Relaxed structures: GaAs0.9375P0.0625/GaAs on GaAs(001)

Each layer is strained to the substrate's lattice, and an alloy is one quasirandom cell.

A superlattice of the two layers (As47Ga48P), relaxed in r2SCAN:
96
Lattice="7.9917 0 0 0 7.9917 0 0 0 33.8267" pbc="T T T"
Ga 0 0.001 0.699
Ga 3.996 0 0.701
Ga 0 3.995 0.699
Ga 3.996 3.996 0.701
As 1.996 0.002 2.11
As 5.995 0.002 2.11
As 1.996 3.994 2.11
As 5.995 3.994 2.11
Ga 1.995 1.998 3.523
Ga 5.997 1.998 3.523
Ga 1.997 5.994 3.518
Ga 5.995 5.994 3.518
As 0 1.998 4.944
As 3.996 1.998 4.927
As 0 5.994 4.928
As 3.996 5.994 4.925
Ga 3.996 0 6.334
Ga 0 4.005 6.348
Ga 3.996 3.996 6.334
Ga 0 7.982 6.348
As 2.006 4.004 7.751
As 5.986 4.004 7.751
As 2.006 7.984 7.751
As 5.986 7.984 7.751
Ga 2.001 1.998 9.145
Ga 5.99 1.998 9.145
Ga 2.045 5.994 9.177
Ga 5.947 5.994 9.177
As 0 1.998 10.548
As 0 5.994 10.541
P 3.996 5.994 10.545
As 3.996 1.998 10.552
Ga 3.996 4.044 11.913
Ga 3.996 7.943 11.913
Ga 0 4 11.95
Ga 0 7.988 11.95
As 2.007 4.005 13.342
As 5.985 4.005 13.342
As 2.007 7.982 13.342
As 5.985 7.982 13.342
Ga 2.009 1.998 14.743
Ga 5.983 1.998 14.743
Ga 1.998 5.994 14.761
Ga 5.994 5.994 14.761
As 0 1.998 16.146
As 3.996 1.998 16.168
As 0 5.994 16.169
As 3.996 5.994 16.171
Ga 0 0.005 17.571
Ga 3.996 0.001 17.579
Ga 0 3.991 17.571
Ga 3.996 3.995 17.579
As 1.996 0.002 18.987
As 5.996 0.002 18.987
As 1.996 3.994 18.987
As 5.996 3.994 18.987
Ga 1.997 1.998 20.402
Ga 5.994 1.998 20.402
Ga 1.996 5.994 20.398
Ga 5.995 5.994 20.398
As 0 1.998 21.816
As 3.996 1.998 21.814
As 0 5.994 21.814
As 3.996 5.994 21.811
Ga 0 0 23.228
Ga 0 3.996 23.228
Ga 3.996 3.997 23.226
Ga 3.996 7.991 23.226
As 1.998 0 24.641
As 5.993 0 24.641
As 1.998 3.996 24.641
As 5.993 3.996 24.641
Ga 1.998 1.998 26.054
Ga 5.994 1.998 26.054
Ga 1.998 5.994 26.055
Ga 5.994 5.994 26.055
As 0 1.998 27.466
As 3.996 1.998 27.468
As 0 5.994 27.468
As 3.996 5.994 27.467
Ga 0 0.001 28.88
Ga 3.996 0 28.88
Ga 0 3.996 28.88
Ga 3.996 3.996 28.88
As 1.998 0 30.292
As 5.994 0 30.292
As 1.998 3.995 30.292
As 5.994 3.995 30.292
Ga 1.999 1.998 31.705
Ga 5.993 1.998 31.705
Ga 1.996 5.994 31.702
Ga 5.996 5.994 31.702
As 0 1.998 33.113
As 3.996 1.998 33.116
As 0 5.994 33.115
As 3.996 5.994 33.114
